Relaxed crystal structures

GaBF4 (I-42m), relaxed in r2SCAN:
{"group": "I-42m", "cell": {"a": 5.22, "c": 6.763}, "sites": [["Ga", "2a", 0, 0, 0], ["B", "2b", 0, 0, 0.5], ["F", "8i", 0.1544, 0.1544, 0.3787]]}

LuGa7(BF4)8 (I-42m), relaxed in r2SCAN:
{"group": "I-42m", "cell": {"a": 10.108, "c": 16.472}, "sites": [["Lu", "2a", 0, 0, 0], ["Ga", "2b", 0, 0, 0.5], ["Ga", "4c", 0, 0.5, 0], ["Ga", "8i", 0.1285, 0.1285, 0.328], ["B", "4d", 0, 0.5, 0.25], ["B", "4e", 0, 0, 0.1753], ["B", "8i", 0.2377, 0.2377, 0.0229], ["F", "8i", 0.0776, 0.0776, 0.1194], ["F", "8i", 0.0797, 0.0797, 0.7793], ["F", "8i", 0.151, 0.151, 0.9732], ["F", "8i", 0.1885, 0.1885, 0.4673], ["F", "16j", 0.0411, 0.395, 0.3003], ["F", "16j", 0.1575, 0.3194, 0.0675]]}

Ga7Sb(BF4)8 (I-42m), relaxed in r2SCAN:
{"group": "I-42m", "cell": {"a": 10.251, "c": 14.538}, "sites": [["Ga", "2a", 0, 0, 0], ["Ga", "4c", 0, 0.5, 0], ["Ga", "8i", 0.2482, 0.2482, 0.2387], ["Sb", "2b", 0, 0, 0.5], ["B", "4d", 0, 0.5, 0.25], ["B", "4e", 0, 0, 0.2164], ["B", "8i", 0.2446, 0.2446, 0.4723], ["F", "8i", 0.0793, 0.0793, 0.8393], ["F", "8i", 0.0803, 0.0803, 0.2702], ["F", "8i", 0.162, 0.162, 0.5262], ["F", "8i", 0.1822, 0.1822, 0.034], ["F", "16j", 0.06, 0.4067, 0.1933], ["F", "16j", 0.1659, 0.324, 0.4175]]}

YGa7(BF4)8 (I-42m), relaxed in r2SCAN:
{"group": "I-42m", "cell": {"a": 10.106, "c": 16.47}, "sites": [["Y", "2a", 0, 0, 0], ["Ga", "2b", 0, 0, 0.5], ["Ga", "4c", 0, 0.5, 0], ["Ga", "8i", 0.1283, 0.1283, 0.3296], ["B", "4d", 0, 0.5, 0.25], ["B", "4e", 0, 0, 0.1773], ["B", "8i", 0.2397, 0.2397, 0.0251], ["F", "8i", 0.0778, 0.0778, 0.1217], ["F", "8i", 0.0798, 0.0798, 0.7772], ["F", "8i", 0.1537, 0.1537, 0.9746], ["F", "8i", 0.1859, 0.1859, 0.4701], ["F", "16j", 0.0459, 0.397, 0.3003], ["F", "16j", 0.1589, 0.3209, 0.0696]]}

BiGa7(BF4)8 (I-42m), relaxed in r2SCAN:
{"group": "I-42m", "cell": {"a": 10.619, "c": 13.638}, "sites": [["Bi", "2a", 0, 0, 0], ["Ga", "2b", 0, 0, 0.5], ["Ga", "4c", 0, 0.5, 0], ["Ga", "8i", 0.2465, 0.2465, 0.2616], ["B", "4d", 0, 0.5, 0.25], ["B", "4e", 0, 0, 0.2422], ["B", "8i", 0.2367, 0.2367, 0.5301], ["F", "8i", 0.0748, 0.0748, 0.8206], ["F", "8i", 0.076, 0.076, 0.3008], ["F", "8i", 0.157, 0.157, 0.5846], ["F", "8i", 0.1922, 0.1922, 0.0988], ["F", "16j", 0.0735, 0.4212, 0.1902], ["F", "16j", 0.1656, 0.3171, 0.4712]]}

Ga7Al(BF4)8 (I-42m), relaxed in r2SCAN:
{"group": "I-42m", "cell": {"a": 10.454, "c": 13.56}, "sites": [["Ga", "2a", 0, 0, 0], ["Ga", "4c", 0, 0.5, 0], ["Ga", "8i", 0.2495, 0.2495, 0.2483], ["Al", "2b", 0, 0, 0.5], ["B", "4d", 0, 0.5, 0.25], ["B", "4e", 0, 0, 0.2474], ["B", "8i", 0.2484, 0.2484, 0.9959], ["F", "8i", 0.0771, 0.0771, 0.187], ["F", "8i", 0.0771, 0.0771, 0.6922], ["F", "8i", 0.1714, 0.1714, 0.9354], ["F", "8i", 0.1745, 0.1745, 0.435], ["F", "16j", 0.0736, 0.4195, 0.3104], ["F", "16j", 0.1716, 0.3257, 0.0564]]}

InGa7(BF4)8 (I-42m), relaxed in r2SCAN:
{"group": "I-42m", "cell": {"a": 10.489, "c": 13.644}, "sites": [["In", "2a", 0, 0, 0], ["Ga", "2b", 0, 0, 0.5], ["Ga", "4c", 0, 0.5, 0], ["Ga", "8i", 0.2496, 0.2496, 0.2534], ["B", "4d", 0, 0.5, 0.25], ["B", "4e", 0, 0, 0.2559], ["B", "8i", 0.2482, 0.2482, 0.5106], ["F", "8i", 0.077, 0.077, 0.3156], ["F", "8i", 0.0769, 0.0769, 0.8042], ["F", "8i", 0.1698, 0.1698, 0.5682], ["F", "8i", 0.1769, 0.1769, 0.0741], ["F", "16j", 0.0757, 0.4218, 0.19], ["F", "16j", 0.1727, 0.3262, 0.9507]]}
